Relaxed structures: P-6m2 MoC(11-20) on R-3c Al2O3(01-12)

5 cells of MoC(11-20) on 3 of Al2O3(01-12), with [1-100] along [01-1-1]; the film is strained by +1.5% and +1.1% in the plane and −0.8% along its normal. The learned potential PET-MAD placed the film on the substrate, for up to three pairs of terminations. DFT then relaxed up to 6 Å on each side of the interface, with the rest of the substrate held and the rest of the film rigid, and the same atoms of each slab alone.

The interface (60 Al, 40 C, 40 Mo and 90 O atoms), relaxed in r2SCAN+rVV10:
230
Lattice="0 5.1145 0 -14.2472 0 0 0 0 40.96" pbc="T T F"
O -11.106 1.017 6.591
O -6.357 1.017 6.591
O -1.608 1.017 6.591
O -10.264 3.575 6.593
O -5.515 3.575 6.593
O -0.766 3.575 6.593
Al -9.633 0.123 7
Al -4.884 0.123 7
Al -0.135 0.123 7
Al -11.737 2.68 7
Al -6.988 2.68 7
Al -2.239 2.68 7
O -13.317 1.597 7.506
O -8.568 1.597 7.506
O -3.819 1.597 7.506
O -12.803 4.154 7.506
O -8.053 4.154 7.506
O -3.304 4.154 7.506
Al -11.89 0.474 8.281
Al -7.141 0.474 8.281
Al -2.392 0.474 8.281
Al -14.229 3.032 8.282
Al -9.48 3.032 8.282
Al -4.731 3.032 8.282
O -11.137 2.291 8.731
O -6.388 2.291 8.731
O -1.639 2.291 8.731
O -10.233 4.849 8.731
O -5.484 4.849 8.731
O -0.735 4.849 8.731
O -12.609 0.562 10.007
O -7.86 0.562 10.007
O -3.111 0.562 10.007
O -13.511 3.118 10.008
O -8.762 3.118 10.008
O -4.013 3.118 10.008
Al -11.872 2.348 10.393
Al -7.122 2.348 10.393
Al -2.373 2.348 10.393
Al -9.499 4.905 10.394
Al -4.75 4.905 10.394
Al -0.001 4.905 10.394
O -10.418 1.233 11.101
O -5.669 1.233 11.101
O -0.92 1.233 11.101
O -10.953 3.791 11.101
O -6.203 3.791 11.101
O -1.454 3.791 11.101
Al -11.873 0.119 11.809
Al -7.124 0.119 11.809
Al -2.374 0.119 11.809
Al -9.498 2.676 11.809
Al -4.749 2.676 11.809
Al 0 2.676 11.809
O -12.6 1.909 12.164
O -7.851 1.909 12.164
O -3.102 1.909 12.164
O -13.52 4.466 12.164
O -8.771 4.466 12.164
O -4.022 4.466 12.164
O -11.145 0.206 13.51
O -6.396 0.206 13.51
O -1.647 0.206 13.51
O -10.225 2.763 13.51
O -5.476 2.763 13.51
O -0.727 2.763 13.51
Al -11.873 1.996 13.865
Al -7.124 1.996 13.865
Al -2.374 1.996 13.865
Al -9.498 4.553 13.865
Al -4.749 4.553 13.865
Al 0 4.553 13.865
O -13.327 0.881 14.573
O -8.578 0.881 14.573
O -3.829 0.881 14.573
O -12.793 3.438 14.573
O -8.044 3.438 14.573
O -3.295 3.438 14.573
Al -9.498 2.323 15.281
Al -4.749 2.323 15.281
Al 0 2.323 15.281
Al -11.873 4.881 15.281
Al -7.124 4.881 15.281
Al -2.374 4.881 15.281
O -11.145 1.556 15.636
O -6.396 1.556 15.636
O -1.647 1.556 15.636
O -10.225 4.114 15.636
O -5.476 4.114 15.636
O -0.727 4.114 15.636
O -13.52 2.411 16.982
O -8.771 2.411 16.982
O -4.022 2.411 16.982
O -12.6 4.968 16.982
O -7.851 4.968 16.982
O -3.102 4.968 16.982
Al -11.873 1.643 17.337
Al -7.124 1.643 17.337
Al -2.374 1.643 17.337
Al -9.498 4.201 17.337
Al -4.749 4.201 17.337
Al 0 4.201 17.337
O -10.414 0.526 18.035
O -5.67 0.529 18.048
O -0.929 0.522 18.03
O -10.948 3.082 18.04
O -1.463 3.088 18.037
O -6.205 3.087 18.058
Al -9.482 1.965 18.738
Al -0.004 1.958 18.702
Al -11.866 4.519 18.74
Al -4.75 1.973 18.763
Al -7.115 4.536 18.795
Al -2.383 4.528 18.777
O -12.609 1.191 19.084
O -3.111 1.196 19.143
O -13.521 3.758 19.082
O -8.768 3.757 19.143
O -7.854 1.202 19.152
O -4.022 3.76 19.157
O -10.23 2.009 20.404
O -5.453 2.024 20.447
O -0.742 2.02 20.36
O -11.14 4.622 20.438
O -6.408 4.633 20.497
O -1.641 4.62 20.475
Al -11.87 1.265 20.76
Al -9.52 3.827 20.848
Al -0.007 3.824 20.761
Al -7.115 1.294 20.882
Al -2.374 1.282 20.852
Al -4.76 3.855 20.889
O -12.778 2.703 21.432
O -13.329 0.132 21.5
O -8.116 2.705 21.639
O -3.271 2.733 21.649
O -8.608 0.138 21.651
O -3.779 0.148 21.661
Al -14.233 1.607 22.011
Al -9.633 1.585 22.128
Al -4.754 1.615 22.183
Al -11.938 4.214 22.27
O -0.645 3.295 22.448
Al -7.138 4.244 22.432
Al -2.213 4.235 22.4
O -10.401 3.281 22.512
O -5.602 3.301 22.508
O -11.223 0.819 22.604
O -1.551 0.886 22.632
O -6.369 0.862 22.65
Mo -11.591 2.252 24.409
Mo -5.907 2.302 24.465
Mo -0.293 2.386 24.471
C -12.947 3.812 24.507
C -7.405 3.892 24.511
C -1.839 3.887 24.548
Mo -8.739 2.342 24.593
Mo -3.083 2.295 24.554
C -4.515 3.753 24.82
C -10.224 3.717 24.907
C -13.08 1.448 25.795
Mo -0.229 4.833 25.804
C -10.211 1.386 25.878
C -7.35 1.413 25.862
C -4.54 1.4 25.902
C -1.64 1.406 25.868
Mo -11.641 4.819 25.877
Mo -8.778 4.823 25.891
Mo -5.933 4.812 25.878
Mo -3.106 4.819 25.921
Mo -11.643 2.271 27.309
Mo -8.785 2.274 27.345
Mo -5.939 2.278 27.333
Mo -3.081 2.275 27.334
Mo -0.232 2.289 27.309
C -13.073 3.989 27.293
C -7.36 3.976 27.339
C -1.646 3.986 27.316
C -10.212 3.965 27.354
C -4.521 3.968 27.36
Mo -0.233 4.848 28.742
C -13.058 1.435 28.751
C -10.215 1.426 28.772
C -7.364 1.425 28.771
C -4.51 1.428 28.776
C -1.655 1.427 28.764
Mo -11.637 4.841 28.751
Mo -8.784 4.843 28.769
Mo -5.936 4.843 28.764
Mo -3.081 4.844 28.765
Mo -11.633 2.288 30.21
Mo -8.783 2.288 30.21
Mo -5.934 2.288 30.21
Mo -3.084 2.288 30.21
Mo -0.235 2.288 30.21
C -13.061 3.987 30.202
C -10.211 3.987 30.202
C -7.362 3.987 30.202
C -4.512 3.987 30.202
C -1.663 3.987 30.202
C -13.061 1.438 31.633
C -10.211 1.438 31.633
C -7.362 1.438 31.633
C -4.512 1.438 31.633
C -1.663 1.438 31.633
Mo -11.634 4.841 31.637
Mo -8.784 4.841 31.637
Mo -5.935 4.841 31.637
Mo -3.085 4.841 31.637
Mo -0.236 4.841 31.637
Mo -11.633 2.271 33.098
Mo -8.784 2.271 33.098
Mo -5.934 2.271 33.098
Mo -3.085 2.271 33.098
Mo -0.236 2.271 33.098
C -13.061 3.954 33.097
C -10.211 3.954 33.097
C -7.362 3.954 33.097
C -4.512 3.954 33.097
C -1.663 3.954 33.097
C -13.059 1.257 34.32
C -10.21 1.257 34.32
C -7.36 1.257 34.32
C -4.511 1.257 34.32
C -1.661 1.257 34.32
Mo -11.634 4.935 34.417
Mo -8.784 4.935 34.417
Mo -5.935 4.935 34.417
Mo -3.086 4.935 34.417
Mo -0.236 4.935 34.417

The strained slab of P-6m2 MoC(11-20) alone (40 C and 40 Mo atoms), relaxed in r2SCAN+rVV10:
80
Lattice="0 5.1145 0 -14.2472 0 0 0 0 23.04" pbc="T T F"
Mo -11.62 2.331 6.591
Mo -8.771 2.331 6.591
Mo -5.921 2.331 6.591
Mo -3.072 2.331 6.591
Mo -0.222 2.331 6.591
C -13.044 3.78 6.678
C -10.195 3.78 6.678
C -7.346 3.78 6.678
C -4.496 3.78 6.678
C -1.647 3.78 6.678
C -13.044 1.354 7.914
C -10.195 1.354 7.914
C -7.346 1.354 7.914
C -4.496 1.354 7.914
C -1.647 1.354 7.914
Mo -11.62 4.785 7.927
Mo -8.77 4.785 7.927
Mo -5.921 4.785 7.927
Mo -3.071 4.785 7.927
Mo -0.222 4.785 7.927
Mo -11.62 2.235 9.364
Mo -8.77 2.235 9.364
Mo -5.921 2.235 9.364
Mo -3.071 2.235 9.364
Mo -0.222 2.235 9.364
C -13.045 3.935 9.375
C -10.195 3.935 9.375
C -7.346 3.935 9.375
C -4.496 3.935 9.375
C -1.647 3.935 9.375
C -13.045 1.382 10.811
C -10.195 1.382 10.811
C -7.346 1.382 10.811
C -4.496 1.382 10.811
C -1.647 1.382 10.811
Mo -11.62 4.801 10.801
Mo -8.771 4.801 10.801
Mo -5.921 4.801 10.801
Mo -3.072 4.801 10.801
Mo -0.222 4.801 10.801
C -13.047 3.942 12.245
C -10.198 3.942 12.245
C -7.348 3.942 12.245
C -4.499 3.942 12.245
C -1.649 3.942 12.245
Mo -11.619 2.244 12.253
Mo -8.769 2.244 12.253
Mo -5.92 2.244 12.253
Mo -3.071 2.244 12.253
Mo -0.221 2.244 12.253
C -13.047 1.393 13.677
C -10.197 1.393 13.677
C -7.348 1.393 13.677
C -4.499 1.393 13.677
C -1.649 1.393 13.677
Mo -11.62 4.797 13.68
Mo -8.771 4.797 13.68
Mo -5.921 4.797 13.68
Mo -3.072 4.797 13.68
Mo -0.222 4.797 13.68
Mo -11.62 2.226 15.141
Mo -8.77 2.226 15.141
Mo -5.921 2.226 15.141
Mo -3.071 2.226 15.141
Mo -0.222 2.226 15.141
C -13.047 3.909 15.14
C -10.197 3.909 15.14
C -7.348 3.909 15.14
C -4.499 3.909 15.14
C -1.649 3.909 15.14
C -13.045 1.212 16.363
C -10.196 1.212 16.363
C -7.347 1.212 16.363
C -4.497 1.212 16.363
C -1.648 1.212 16.363
Mo -11.62 4.89 16.46
Mo -8.771 4.89 16.46
Mo -5.921 4.89 16.46
Mo -3.072 4.89 16.46
Mo -0.223 4.89 16.46
